Relaxed structures from a DFT study of these cases:
- an O vacancy with added N near the interface of amorphous HfO2 on amorphous In2O3
- an O vacancy near the interface of amorphous HfO2 on amorphous In2O3

They can include metastable forms and reference structures, such as a clean host or a free molecule. Learned potentials proposed many of the starting structures, and made any amorphous part.

A periodic cell (Hf40In52NO157, charge +3), relaxed in r2SCAN:
250
Lattice="11 0 0 0 11 0 0 0 26.2338" pbc="T T T"
Hf 7.688 8.171 0.227
Hf 5.615 5.409 0.341
O 5.811 9.453 0.254
In 1.837 5.597 0.432
In 9.728 0.189 0.463
O 10.76 4.621 0.481
O 9.492 7.155 0.457
O 1.128 0.81 0.554
O 7.655 0.882 0.597
O 3.903 6.378 0.552
O 2.567 3.644 0.997
O 2.688 9.562 1.197
In 5.75 0.306 1.392
In 4.334 8.257 1.355
In 0.649 2.871 1.509
O 3.786 1.266 1.611
O 8.639 9.505 1.569
O 6.544 7.22 1.701
O 9.846 1.83 1.77
In 7.944 2.89 1.941
In 10.735 8.56 1.946
O 1.065 6.879 2.149
O 5.592 4.602 2.152
In 10.04 5.737 2.296
In 2.148 0.166 2.481
O 6.177 1.978 2.578
In 4.241 3.04 2.671
O 8.3 4.776 2.94
O 0.447 4.429 3.042
O 5.763 10.119 3.224
O 0.281 10.166 3.203
O 4.125 7.498 3.319
In 7.63 9.034 3.328
O 1.195 1.854 3.368
In 6.574 5.943 3.457
O 9.55 7.585 3.473
In 10.147 1.015 3.755
In 2.264 6.466 3.823
O 8.406 2.175 3.916
O 3.275 4.477 3.987
In 6.553 0.975 4.519
O 2.876 10.647 4.473
O 4.627 2.09 4.616
O 6.985 7.586 4.636
O 8.261 10.556 4.635
In 1.315 3.583 4.688
In 4.387 9.085 4.715
O 2.244 8.135 5.197
In 8.444 3.69 5.306
In 1.012 9.82 5.316
O 6.408 4.878 5.378
In 4.558 3.924 5.62
In 9.035 7.52 5.604
O 10.768 0.536 5.659
O 1.427 5.616 5.714
O 10.535 3.22 5.823
O 9.121 5.518 5.911
In 3.478 0.939 6.098
O 5.326 10.743 6.086
O 7.585 1.898 6.326
O 2.217 2.668 6.349
O 10.32 9.005 6.443
O 4.667 8.004 6.556
In 8.945 10.816 6.619
In 2.728 6.949 6.911
In 6.133 6.402 7.003
In 10.798 4.984 7.065
O 4.183 5.365 7.147
O 7.637 7.924 7.157
In 0.418 1.757 7.31
O 4.616 2.545 7.294
O 1.921 10.861 7.332
In 5.76 9.399 7.829
In 6.277 1.497 7.868
O 7.453 10.721 8.183
In 3.213 3.727 8.314
O 10.076 6.536 8.329
O 10.165 0.279 8.352
O 1.693 7.888 8.402
O 10.343 3.289 8.46
O 1.513 4.922 8.531
In 0.282 9.437 8.46
O 7.371 5.174 8.7
O 4.679 0.069 8.866
O 1.867 2.145 9.004
O 5.951 7.692 9.043
In 8.244 7.257 9.08
In 2.663 0.288 9.459
In 0.696 6.482 9.609
O 6.515 2.409 9.732
In 8.797 3.756 9.705
O 9.58 8.97 9.73
In 8.648 10.888 10.029
O 4.03 4.266 10.122
In 0.775 3.438 10.175
In 6.018 4.507 10.167
O 1.344 9.994 10.323
O 10.346 4.941 10.717
In 5.38 0.887 10.788
O 9.068 1.834 10.767
O 6.463 10.065 10.894
In 5.605 8.052 11.085
O 7.919 7.4 11.178
O 3.523 7.474 11.168
O 3.393 1.126 11.364
O 7.751 4.253 11.499
O 0.567 7.259 11.473
O 1.846 4.528 11.726
O 5.728 5.979 11.666
In 9.702 8.335 11.797
In 2.019 8.732 11.837
In 3.697 5.483 11.945
N 0.088 2.611 12.132
O 8.796 10.271 12.227
In 7.925 2.418 12.45
O 6.263 1.225 12.622
In 0.175 5.424 12.641
O 0.651 1.664 12.712
In 7.589 5.99 12.731
In 3.153 2.33 13.075
O 4.583 3.76 13.08
In 6.837 10.284 13.118
O 5.796 8.524 13.211
O 9.534 6.696 13.326
O 0.124 9.064 13.296
O 3.092 9.016 13.568
In 9.94 10.701 13.919
O 9.24 1.698 13.97
O 7.19 3.474 14.2
O 1.64 3.614 14.219
O 4.002 6.044 14.171
O 0.827 6.195 14.508
O 3.577 0.953 14.59
O 6.779 6.011 14.625
Hf 0.122 2.517 14.798
Hf 5.426 4.344 14.829
Hf 4.497 8.037 14.764
In 2.167 10.339 14.821
Hf 10.503 7.717 14.992
O 8.91 9.146 14.986
O 6.964 0.303 15.135
O 0.475 0.463 15.136
Hf 2.437 5.415 15.496
Hf 7.905 2.226 15.631
O 9.703 3.701 15.599
O 1.068 8.697 15.749
O 3.612 3.818 15.916
O 6.107 8.356 15.919
O 3.786 9.695 16.081
Hf 4.888 0.614 16.183
O 5.891 2.566 16.282
O 9.307 6.514 16.279
O 3.282 7.109 16.313
O 9.205 0.904 16.486
Hf 7.185 6.854 16.494
Hf 8.123 10.134 16.649
O 0.874 2.364 16.665
O 5.721 5.363 16.737
Hf 9.409 4.719 17.305
O 1.708 5.003 17.335
O 10.141 9.763 17.323
Hf 2.301 8.504 17.378
O 6.151 10.621 17.425
Hf 0.06 0.64 17.542
O 8.046 3.227 17.471
O 3.666 1.179 17.621
Hf 2.568 3.074 17.671
O 7.963 8.383 17.798
O 1.653 10.406 17.838
Hf 6.243 3.983 18.028
O 0.686 7.44 18.139
O 7.681 5.608 18.263
O 4.391 3.453 18.565
O 10.608 4.431 18.807
O 8.241 10.603 18.819
Hf 10.046 8.53 18.908
O 1.486 1.618 19.004
O 10.052 1.542 19.079
O 3.207 8.99 19.198
Hf 6.488 9.681 19.15
Hf 2.93 0.122 19.383
Hf 1.211 5.79 19.372
O 5.843 7.797 19.367
O 2.114 3.858 19.634
O 3.153 6.202 19.594
O 4.944 10.757 19.908
O 9.046 7.15 19.963
Hf 0.221 2.902 20.145
O 6.134 4.457 20.103
Hf 7.144 6.391 20.233
O 10.44 9.899 20.286
Hf 8.865 0.61 20.445
Hf 4.079 3.67 20.538
Hf 4.017 7.622 20.521
O 7.162 1.815 20.646
O 0.475 7.45 20.619
O 3.657 1.706 20.813
O 7.125 10.206 21.102
O 0.285 4.909 21.192
O 1.925 10.712 21.197
O 8.414 5.123 21.346
O 9.552 2.486 21.362
O 5.478 6.636 21.527
Hf 5.599 0.778 21.564
Hf 0.84 9.093 21.772
Hf 7.423 3.499 21.869
Hf 9.891 6.517 21.857
O 1.079 2.453 21.984
O 3.186 4.713 22.005
O 7.792 7.574 22.039
O 2.766 8.044 22.048
O 5.348 2.858 22.203
O 9.277 0.106 22.387
O 10.011 8.498 22.675
O 4.232 10.875 22.72
Hf 2.458 1.037 22.806
Hf 8.045 9.524 22.89
Hf 1.322 4.418 23.008
O 0.658 6.445 23.212
Hf 10.234 1.752 23.253
O 6.437 4.777 23.27
Hf 6.443 6.804 23.403
O 6.749 0.36 23.509
O 8.254 2.908 23.58
Hf 4.422 4.365 23.646
O 6.172 8.84 23.68
O 0.782 0.535 23.756
O 2.953 2.797 23.823
O 9.233 6.252 23.944
O 1.154 8.989 23.858
O 4.521 6.42 23.961
Hf 2.615 7.298 24.007
O 10.829 3.584 24.058
O 2.47 5.203 24.536
Hf 4.995 10.297 24.534
Hf 10.477 7.819 24.716
O 3.098 0.384 24.837
O 8.614 8.975 24.822
O 9.295 1.143 24.945
Hf 7.328 1.763 25.042
O 3.523 8.875 24.971
In 9.292 4.556 25.149
O 6.856 6.578 25.446
O 5.396 1.111 25.57
O 4.888 3.853 25.561
Hf 1.79 10.055 25.602
O 1.276 7.334 25.65
In 3.421 2.189 25.891
O 7.68 3.658 26.174
O 10.873 9.479 26.229

A periodic cell (Hf40In52NO157, charge +3), relaxed in r2SCAN:
250
Lattice="11 0 0 0 11 0 0 0 26.2338" pbc="T T T"
O 7.762 3.728 0.008
O 9.539 7.156 0.248
Hf 7.712 8.137 0.206
Hf 5.76 5.386 0.336
O 5.809 9.421 0.304
O 10.982 4.608 0.474
In 1.873 5.668 0.467
O 4.019 6.336 0.486
In 9.793 0.245 0.631
O 1.026 0.854 0.58
O 7.699 0.927 0.745
O 2.71 3.674 0.999
O 2.738 9.701 1.086
In 4.167 8.232 1.26
In 5.707 0.314 1.408
In 0.753 2.906 1.404
O 3.768 1.273 1.606
O 6.686 7.036 1.615
O 8.678 9.377 1.635
In 10.789 8.3 1.835
O 9.883 2.01 1.914
O 1.618 7.22 2.005
In 7.889 2.854 2.053
O 5.632 4.534 2.136
In 2.104 0.153 2.444
O 6.1 1.965 2.686
In 4.21 3.043 2.711
O 1.03 4.756 2.969
O 0.232 10.122 3.066
O 8.21 4.646 3.234
O 1.347 1.948 3.308
O 4.342 7.438 3.3
In 7.511 9.185 3.289
O 5.652 10.169 3.27
In 6.355 5.996 3.457
In 10.152 5.316 3.583
In 2.41 6.39 3.732
O 10.044 7.42 3.676
In 10.286 1.437 3.927
O 8.254 1.938 4.122
O 3.535 4.494 4.19
O 7.111 7.611 4.496
O 2.722 10.525 4.47
In 6.372 0.91 4.604
O 4.38 1.99 4.686
In 1.604 3.579 4.674
In 4.298 9.013 4.754
O 10.434 3.43 4.866
In 0.848 9.537 5.017
O 7.939 10.353 4.962
O 2.302 7.99 5.208
In 8.222 3.68 5.338
O 6.372 5.045 5.426
In 8.941 7.552 5.537
O 1.364 5.551 5.644
O 10.738 0.417 5.671
O 9.243 5.534 5.769
In 4.803 3.692 5.85
In 3.271 0.81 6.099
O 5.149 10.642 6.133
O 6.734 2.437 6.265
O 1.917 2.517 6.452
O 10.409 8.816 6.473
O 4.636 7.887 6.598
In 9.04 10.503 6.661
In 10.815 4.901 6.964
In 2.669 6.717 6.958
In 6.039 6.344 7.118
O 7.675 7.815 7.195
O 4.192 5.162 7.31
In 0.353 1.519 7.434
O 4.265 2.271 7.521
O 1.916 10.768 7.505
O 9.841 3.078 7.592
In 5.765 9.313 7.798
In 6.107 1.42 7.948
O 7.427 10.758 8.064
O 1.47 4.869 8.255
O 10.158 0.064 8.417
In 2.929 3.512 8.501
O 1.573 7.559 8.511
In 0.389 9.245 8.554
O 7.263 5.056 8.661
O 9.923 5.808 8.813
O 4.764 10.884 8.962
In 8.274 7.137 9.123
O 5.989 7.602 9.055
O 1.492 1.976 9.288
In 8.942 3.838 9.294
In 2.736 0.205 9.447
O 9.562 8.795 9.645
O 6.528 2.361 9.826
In 0.895 5.976 9.876
In 5.851 4.383 9.998
In 8.561 10.702 9.955
O 3.889 4.129 10.21
O 1.344 9.994 10.393
O 9.146 1.752 10.558
O 10.624 4 10.691
O 6.655 9.948 10.834
In 5.479 0.696 10.87
In 0.222 1.958 10.922
In 5.716 7.96 11.108
O 7.922 7.355 11.223
O 3.652 7.467 11.202
O 3.497 1.014 11.276
O 0.445 7.281 11.417
O 8.553 4.428 11.586
O 1.776 5.058 11.635
O 5.884 5.688 11.635
In 9.715 8.345 11.828
In 2.033 8.632 11.848
N 9.965 4.106 11.971
In 3.747 5.471 12.014
O 8.994 10.341 12.065
In 8.013 2.45 12.321
O 6.522 1.082 12.572
O 0.945 1.696 12.818
In 3.046 2.213 12.934
In 7.662 6.038 12.86
In 0.261 5.618 12.985
O 4.398 3.701 13.126
O 5.888 8.495 13.171
In 7.11 10.167 13.235
O 0.23 9.128 13.334
O 9.519 6.919 13.469
O 3.17 9.092 13.514
In 10.169 10.873 13.72
O 9.304 1.781 13.879
O 7.138 3.481 14.025
O 1.371 4.076 14.226
O 4.02 6.105 14.175
O 3.597 1.042 14.558
Hf 0.15 2.636 14.73
O 6.746 5.987 14.671
O 8.78 9.441 14.676
Hf 5.353 4.336 14.82
O 0.796 6.547 14.783
Hf 4.515 8.13 14.756
In 2.22 10.441 14.759
O 6.9 0.406 15.126
O 0.498 0.561 15.197
Hf 10.471 8.057 15.197
Hf 7.906 2.296 15.548
O 9.662 3.758 15.524
Hf 2.417 5.559 15.547
O 6.213 8.487 15.802
O 1.211 8.906 15.751
O 3.523 3.874 15.885
O 3.867 9.802 16.038
Hf 4.883 0.668 16.171
O 5.88 2.678 16.197
O 9.215 6.619 16.284
O 3.338 7.236 16.321
O 9.146 0.933 16.479
Hf 7.125 6.892 16.516
Hf 8.047 10.176 16.532
O 0.842 2.48 16.632
O 5.645 5.407 16.744
O 10.054 9.524 16.932
Hf 9.394 4.796 17.249
O 8.028 3.302 17.382
O 1.711 5.098 17.356
Hf 2.266 8.563 17.421
Hf 0.055 0.749 17.456
O 6.209 10.779 17.463
O 3.626 1.222 17.592
Hf 2.552 3.161 17.671
O 7.849 8.444 17.753
O 1.513 10.441 17.924
Hf 6.233 4.034 18.009
O 0.621 7.532 18.082
O 7.658 5.649 18.243
O 4.385 3.478 18.54
O 10.583 4.494 18.759
Hf 9.912 8.667 18.822
O 8.435 10.488 18.786
O 10.046 1.613 19.033
O 1.475 1.721 18.951
Hf 6.541 9.742 19.136
O 3.216 9.119 19.177
O 5.838 7.888 19.329
Hf 2.919 0.209 19.39
Hf 1.172 5.873 19.358
O 3.096 6.371 19.491
O 2.115 3.949 19.627
O 9.024 7.254 19.9
O 4.964 10.803 19.911
Hf 0.211 2.977 20.134
O 6.119 4.504 20.071
Hf 7.133 6.444 20.216
O 10.467 9.964 20.234
Hf 8.915 0.65 20.442
Hf 4.087 3.703 20.526
Hf 4.011 7.717 20.478
O 7.188 1.849 20.603
O 0.469 7.48 20.597
O 3.645 1.75 20.795
O 7.183 10.279 21.06
O 0.265 4.949 21.164
O 1.909 10.795 21.196
O 8.422 5.168 21.272
O 9.564 2.526 21.354
O 5.46 6.699 21.459
Hf 5.619 0.826 21.559
Hf 0.831 9.14 21.712
Hf 7.44 3.537 21.845
Hf 9.886 6.565 21.829
O 1.069 2.507 21.988
O 3.183 4.761 21.963
O 7.785 7.616 22.002
O 2.763 8.125 21.997
O 5.359 2.894 22.154
O 9.313 0.162 22.388
O 10.003 8.557 22.619
O 4.242 10.956 22.732
Hf 2.455 1.104 22.818
Hf 8.05 9.585 22.887
Hf 1.308 4.472 23.004
O 6.434 4.841 23.176
O 0.686 6.506 23.15
Hf 10.215 1.829 23.304
Hf 6.419 6.864 23.352
O 6.772 0.386 23.525
O 8.197 2.845 23.544
Hf 4.423 4.434 23.613
O 6.15 8.894 23.626
O 0.798 0.638 23.835
O 2.981 2.856 23.804
O 1.151 9.079 23.797
O 9.274 6.294 23.889
O 4.502 6.489 23.876
O 10.764 3.693 24.03
Hf 2.599 7.348 23.956
O 2.486 5.251 24.509
Hf 5.006 10.33 24.532
Hf 10.472 7.897 24.665
O 8.587 9.032 24.791
O 3.126 0.466 24.858
O 3.51 8.928 24.93
O 9.331 1.181 25.042
Hf 7.397 1.808 25.099
In 9.416 4.796 25.359
O 6.886 6.595 25.354
O 5.016 3.857 25.476
Hf 1.749 10.141 25.525
O 5.471 1.11 25.613
O 1.278 7.383 25.584
In 3.554 2.261 25.874
O 10.867 9.515 26.229

A periodic cell (Hf40In52NO157, charge +4, net moment 1 μB), relaxed in r2SCAN:
250
Lattice="11 0 0 0 11 0 0 0 26.2338" pbc="T T T"
O 7.76 3.752 0.022
O 9.54 7.158 0.245
Hf 7.707 8.148 0.202
Hf 5.776 5.386 0.342
O 5.817 9.428 0.301
In 1.879 5.673 0.446
O 10.996 4.611 0.467
O 4.03 6.334 0.491
In 9.793 0.253 0.637
O 1.021 0.858 0.589
O 7.7 0.939 0.752
O 2.712 3.679 1.008
O 2.74 9.697 1.088
In 4.179 8.236 1.245
In 5.707 0.318 1.407
In 0.751 2.912 1.412
O 3.765 1.274 1.609
O 6.693 7.047 1.629
O 8.683 9.372 1.639
In 10.773 8.284 1.828
O 9.879 2.022 1.929
O 1.598 7.205 2.001
In 7.886 2.867 2.063
O 5.639 4.532 2.145
In 2.098 0.149 2.441
O 6.096 1.968 2.693
In 4.204 3.046 2.706
O 1.015 4.743 2.987
O 0.225 10.104 3.05
O 1.337 1.938 3.323
O 8.212 4.659 3.269
O 4.343 7.419 3.292
In 7.503 9.16 3.28
O 5.645 10.156 3.265
In 6.32 6.005 3.473
In 10.157 5.317 3.641
In 2.412 6.368 3.708
O 10.054 7.421 3.727
In 10.278 1.449 3.942
O 8.246 1.939 4.14
O 3.521 4.485 4.198
O 7.096 7.609 4.516
O 2.709 10.479 4.461
In 6.364 0.893 4.586
O 4.359 1.97 4.683
In 1.593 3.572 4.686
In 4.301 8.98 4.756
O 10.419 3.43 4.913
O 7.926 10.343 4.947
In 0.823 9.475 4.974
O 2.297 7.949 5.196
In 8.177 3.691 5.334
O 6.336 5.023 5.43
In 8.909 7.518 5.569
O 10.745 0.399 5.673
O 1.31 5.525 5.678
In 4.775 3.651 5.862
O 9.219 5.507 5.883
In 3.24 0.782 6.056
O 5.144 10.613 6.142
O 6.686 2.42 6.259
O 1.905 2.497 6.448
O 10.393 8.803 6.473
O 4.639 7.812 6.593
In 9.044 10.508 6.629
In 2.659 6.676 6.931
In 10.805 4.813 7.028
In 6.013 6.244 7.189
O 7.668 7.742 7.248
O 4.14 5.089 7.314
In 0.37 1.493 7.441
O 1.903 10.708 7.491
O 4.192 2.157 7.582
O 9.825 2.997 7.626
In 5.82 9.208 7.764
In 6.065 1.315 7.882
O 7.447 10.695 8.033
O 1.492 4.882 8.297
O 10.169 0.032 8.437
O 1.602 7.618 8.494
In 0.354 9.241 8.497
In 2.959 3.516 8.572
O 7.196 5 8.627
O 9.927 5.589 9.043
O 4.819 10.753 8.959
O 5.978 7.546 9.091
In 8.268 7.005 9.169
In 2.828 0.217 9.324
O 1.495 1.932 9.302
In 8.79 3.623 9.275
O 9.573 8.704 9.649
O 6.601 2.248 9.734
In 0.939 6.105 9.844
In 8.54 10.601 9.93
In 5.981 4.295 10.187
O 3.975 4.073 10.269
O 1.256 10.201 10.45
O 9.276 1.63 10.562
In 5.528 0.616 10.825
O 6.713 9.886 10.849
In 0.326 1.158 10.879
O 10.829 3.696 11.011
In 5.711 7.919 11.137
O 3.54 0.934 11.215
O 3.594 7.513 11.197
O 8.108 4.18 11.256
O 7.919 7.256 11.262
O 0.489 7.386 11.414
O 1.734 5.108 11.57
O 5.812 5.75 11.693
In 9.663 8.279 11.882
In 2.037 8.737 11.869
N 10.24 3.942 11.986
In 3.723 5.487 12.001
O 9.035 10.319 12.082
In 8.034 2.357 12.28
O 6.501 1.059 12.556
O 1.006 1.661 12.788
In 7.7 5.771 12.811
In 3.108 2.166 12.851
In 0.419 5.779 13.043
O 4.384 3.714 13.119
O 5.793 8.58 13.16
In 7.1 10.155 13.255
O 9.558 6.692 13.393
O 0.151 9.065 13.415
O 3.119 9.15 13.546
O 9.353 1.8 13.844
In 10.117 10.834 13.823
O 7.205 3.545 13.963
O 1.356 4.138 14.185
O 3.997 6.138 14.167
O 3.635 1.082 14.543
O 6.752 6.015 14.624
Hf 0.195 2.643 14.711
O 8.749 9.383 14.7
Hf 5.361 4.37 14.798
Hf 4.505 8.173 14.764
In 2.25 10.512 14.826
O 0.841 6.608 14.876
O 6.938 0.43 15.106
O 0.496 0.569 15.208
Hf 10.52 8.105 15.294
Hf 7.94 2.331 15.521
O 9.697 3.749 15.516
Hf 2.457 5.593 15.591
O 6.21 8.506 15.789
O 1.255 8.959 15.803
O 3.536 3.898 15.882
O 3.905 9.843 16.04
O 5.906 2.714 16.139
Hf 4.905 0.711 16.168
O 9.233 6.628 16.27
O 3.361 7.265 16.354
O 9.164 0.951 16.451
Hf 7.143 6.909 16.472
Hf 8.042 10.199 16.544
O 0.883 2.49 16.608
O 5.657 5.429 16.715
O 10.065 9.546 16.93
Hf 9.409 4.811 17.237
O 8.037 3.32 17.357
O 1.716 5.112 17.371
Hf 0.074 0.779 17.469
Hf 2.279 8.563 17.482
O 6.228 10.82 17.458
O 3.632 1.248 17.579
Hf 2.567 3.185 17.682
O 7.849 8.461 17.737
Hf 6.248 4.064 17.994
O 1.514 10.455 17.961
O 0.598 7.548 18.065
O 7.666 5.672 18.22
O 4.404 3.499 18.535
O 10.586 4.51 18.753
Hf 9.908 8.693 18.839
O 8.444 10.503 18.781
O 1.484 1.758 18.943
O 10.053 1.634 19.031
Hf 6.542 9.773 19.141
O 3.254 9.169 19.195
O 5.846 7.924 19.346
Hf 2.934 0.244 19.403
Hf 1.163 5.894 19.364
O 3.069 6.463 19.429
O 2.134 3.983 19.634
O 9.024 7.276 19.896
O 4.985 10.86 19.902
Hf 0.217 3.001 20.142
O 6.135 4.524 20.054
Hf 7.136 6.462 20.208
O 10.461 9.991 20.247
Hf 8.921 0.672 20.449
Hf 4.105 3.72 20.529
Hf 4.018 7.737 20.485
O 7.198 1.872 20.609
O 0.463 7.512 20.587
O 3.644 1.777 20.802
O 7.193 10.301 21.057
O 0.267 4.971 21.158
O 1.91 10.82 21.194
O 8.427 5.191 21.27
O 9.573 2.545 21.355
O 5.46 6.698 21.451
Hf 5.632 0.853 21.57
Hf 0.833 9.166 21.716
Hf 9.884 6.588 21.835
Hf 7.452 3.559 21.851
O 1.077 2.531 21.987
O 3.195 4.786 21.955
O 7.785 7.635 21.999
O 2.762 8.146 21.993
O 5.369 2.918 22.151
O 9.312 0.186 22.395
O 10.003 8.578 22.622
O 4.244 10.975 22.729
Hf 2.457 1.124 22.822
Hf 8.052 9.604 22.89
Hf 1.312 4.491 23
O 0.69 6.526 23.143
O 6.44 4.858 23.18
Hf 10.217 1.848 23.313
Hf 6.422 6.879 23.35
O 6.773 0.405 23.526
O 8.2 2.863 23.55
Hf 4.428 4.454 23.615
O 6.15 8.911 23.62
O 0.798 0.658 23.835
O 2.988 2.874 23.802
O 1.155 9.099 23.796
O 9.275 6.313 23.889
O 4.503 6.509 23.869
O 10.766 3.719 24.023
Hf 2.601 7.368 23.951
O 2.491 5.268 24.504
Hf 5.006 10.346 24.528
Hf 10.474 7.917 24.665
O 8.585 9.046 24.793
O 3.124 0.479 24.86
O 3.515 8.941 24.931
O 9.333 1.202 25.053
Hf 7.399 1.826 25.105
In 9.422 4.819 25.366
O 6.883 6.608 25.356
O 5.021 3.868 25.477
Hf 1.75 10.149 25.531
O 5.474 1.12 25.617
O 1.283 7.399 25.58
In 3.557 2.272 25.875
O 10.864 9.523 26.226

A periodic cell (Hf40In52NO157, charge +4, net moment 1 μB), relaxed in r2SCAN:
250
Lattice="11 0 0 0 11 0 0 0 26.2338" pbc="T T T"
O 9.538 7.164 0.24
Hf 7.72 8.169 0.194
Hf 5.706 5.434 0.333
O 5.842 9.469 0.254
O 0.011 4.614 0.439
In 1.868 5.701 0.471
O 3.99 6.398 0.493
In 9.817 0.263 0.63
O 1.043 0.852 0.583
O 7.716 0.937 0.743
O 2.72 3.698 1.003
O 2.782 9.679 1.101
In 4.287 8.271 1.316
In 5.715 0.347 1.383
In 0.761 2.927 1.417
O 3.767 1.284 1.59
O 6.598 7.15 1.633
O 8.687 9.373 1.637
In 10.754 8.302 1.849
O 9.892 2.031 1.911
O 1.544 7.197 2.031
In 7.899 2.879 2.051
O 5.621 4.573 2.125
In 2.11 0.148 2.44
O 6.092 1.999 2.665
In 4.196 3.063 2.696
O 0.989 4.727 2.979
O 0.222 10.121 3.049
O 8.201 4.681 3.247
O 5.622 10.152 3.213
O 1.338 1.938 3.316
O 4.32 7.418 3.331
In 7.485 9.168 3.27
In 6.307 6.02 3.473
In 10.147 5.33 3.654
In 2.383 6.38 3.732
O 10.02 7.432 3.724
In 10.273 1.454 3.931
O 8.242 1.958 4.103
O 3.505 4.494 4.188
O 7.082 7.622 4.511
O 2.698 10.493 4.46
In 6.348 0.908 4.56
O 4.348 1.977 4.657
In 1.581 3.572 4.683
In 4.275 8.988 4.779
O 10.403 3.427 4.926
O 7.905 10.371 4.921
In 0.811 9.507 4.991
O 2.273 7.971 5.216
In 8.162 3.7 5.322
O 6.327 5.029 5.419
In 8.892 7.529 5.569
O 10.723 0.412 5.666
O 1.3 5.539 5.655
In 4.763 3.66 5.849
O 9.216 5.518 5.86
In 3.232 0.798 6.057
O 5.125 10.612 6.112
O 6.683 2.414 6.221
O 1.889 2.501 6.441
O 10.368 8.817 6.468
O 4.62 7.815 6.602
In 9.013 10.519 6.617
In 2.643 6.689 6.948
In 10.799 4.831 7.019
In 6.004 6.248 7.191
O 7.641 7.766 7.233
O 4.134 5.102 7.306
In 0.349 1.509 7.443
O 4.196 2.193 7.533
O 1.876 10.72 7.484
O 9.855 3.043 7.702
In 5.79 9.224 7.763
In 6.061 1.337 7.866
O 7.418 10.697 8.023
O 1.508 4.916 8.271
O 10.134 0.049 8.407
O 1.587 7.648 8.508
In 0.321 9.261 8.5
In 2.96 3.526 8.567
O 7.217 5.035 8.613
O 4.773 10.765 8.932
O 9.942 5.674 9.02
O 5.959 7.57 9.092
In 8.234 7.037 9.154
In 2.784 0.191 9.341
O 1.511 1.95 9.291
In 8.925 3.74 9.399
O 9.536 8.736 9.641
O 6.528 2.212 9.716
In 0.942 6.105 9.845
In 8.522 10.64 9.924
In 5.987 4.301 10.158
O 3.982 4.056 10.27
O 1.191 10.247 10.47
O 9.246 1.608 10.582
In 5.512 0.638 10.795
O 6.682 9.896 10.847
In 0.327 1.317 10.905
O 10.677 3.658 11.101
In 5.667 7.944 11.133
O 3.522 0.885 11.234
O 7.893 4.17 11.224
O 3.546 7.566 11.227
O 7.911 7.255 11.259
O 0.451 7.367 11.415
O 1.752 5.104 11.549
O 5.765 5.814 11.677
In 9.639 8.297 11.841
In 1.965 8.766 11.877
In 3.715 5.504 11.982
O 8.981 10.313 12.095
In 8.036 2.383 12.277
N 10.279 3.897 12.26
O 6.474 1.095 12.545
O 1.065 1.669 12.831
In 3.167 2.156 12.833
In 7.68 5.762 12.768
In 0.395 5.727 12.998
O 4.385 3.737 13.129
O 5.724 8.629 13.167
In 7.06 10.184 13.204
O 9.54 6.738 13.425
O 0.119 9.08 13.378
O 3.007 9.13 13.61
In 10.081 10.816 13.826
O 9.332 1.77 13.855
O 7.195 3.528 14
O 4.01 6.141 14.196
O 1.385 4.191 14.255
O 3.677 1.077 14.544
Hf 0.201 2.669 14.641
O 6.769 6.01 14.609
Hf 4.459 8.166 14.746
O 8.68 9.349 14.675
Hf 5.364 4.37 14.801
O 0.879 6.681 14.788
In 2.23 10.569 14.836
O 6.933 0.422 15.11
O 0.474 0.581 15.204
Hf 10.37 7.978 15.159
Hf 7.942 2.318 15.521
O 9.696 3.72 15.528
Hf 2.437 5.579 15.567
O 6.121 8.467 15.829
O 1.086 8.964 15.829
O 3.554 3.911 15.9
O 3.809 9.847 16.093
Hf 4.91 0.715 16.178
O 5.905 2.697 16.164
O 9.219 6.572 16.241
O 3.27 7.306 16.328
O 9.179 0.911 16.459
Hf 7.115 6.891 16.455
Hf 8.043 10.196 16.517
O 0.914 2.514 16.568
O 5.653 5.424 16.718
O 10.102 9.405 16.835
Hf 9.405 4.78 17.247
O 8.041 3.29 17.375
O 1.715 5.125 17.366
O 6.24 10.796 17.448
Hf 0.104 0.855 17.453
Hf 2.319 8.596 17.523
O 3.647 1.258 17.591
Hf 2.581 3.21 17.674
O 7.88 8.451 17.689
O 1.506 10.474 17.912
Hf 6.255 4.054 17.997
O 0.657 7.57 18.118
O 7.67 5.664 18.212
O 4.414 3.505 18.539
O 8.501 10.475 18.742
O 10.6 4.521 18.759
Hf 9.951 8.675 18.837
O 1.493 1.772 18.93
O 10.062 1.66 19.017
Hf 6.577 9.761 19.129
O 3.248 9.181 19.219
O 5.868 7.921 19.336
Hf 2.954 0.265 19.408
Hf 1.188 5.902 19.373
O 3.098 6.478 19.434
O 2.153 3.994 19.633
O 9.039 7.281 19.878
O 5.009 10.841 19.893
Hf 0.232 3.016 20.148
O 6.149 4.522 20.055
Hf 7.155 6.456 20.208
O 10.489 9.989 20.236
Hf 8.947 0.668 20.429
Hf 4.122 3.721 20.531
Hf 4.046 7.74 20.506
O 7.218 1.864 20.589
O 0.473 7.509 20.613
O 3.663 1.774 20.782
O 7.232 10.297 21.028
O 0.286 4.976 21.163
O 1.923 10.827 21.187
O 9.589 2.543 21.344
O 8.449 5.188 21.257
O 5.485 6.701 21.456
Hf 5.657 0.844 21.565
Hf 0.849 9.172 21.727
Hf 7.471 3.551 21.836
Hf 9.898 6.59 21.844
O 1.099 2.537 21.98
O 3.213 4.793 21.953
O 7.807 7.63 21.986
O 2.777 8.137 21.999
O 5.386 2.907 22.141
O 9.33 0.185 22.373
O 10.017 8.585 22.626
O 4.254 10.979 22.714
Hf 2.469 1.122 22.826
Hf 8.066 9.608 22.879
Hf 1.327 4.493 23.01
O 6.459 4.851 23.168
O 0.682 6.521 23.168
Hf 10.229 1.844 23.305
Hf 6.467 6.869 23.363
O 6.786 0.394 23.492
O 8.212 2.85 23.531
Hf 4.446 4.455 23.61
O 6.163 8.903 23.594
O 0.807 0.656 23.817
O 2.999 2.879 23.8
O 1.171 9.098 23.798
O 9.256 6.322 23.883
O 4.542 6.503 23.888
O 10.769 3.719 24.009
Hf 2.626 7.368 23.966
O 2.509 5.276 24.502
Hf 5.025 10.347 24.516
Hf 10.488 7.922 24.669
O 8.589 9.052 24.785
O 3.133 0.473 24.857
O 3.538 8.948 24.908
O 9.348 1.188 25.035
Hf 7.421 1.835 25.106
In 9.427 4.821 25.357
O 6.898 6.603 25.376
O 5.013 3.892 25.482
O 5.487 1.144 25.584
O 1.303 7.422 25.585
Hf 1.783 10.124 25.554
In 3.555 2.276 25.87
O 7.796 3.716 26.229
O 10.876 9.523 26.223
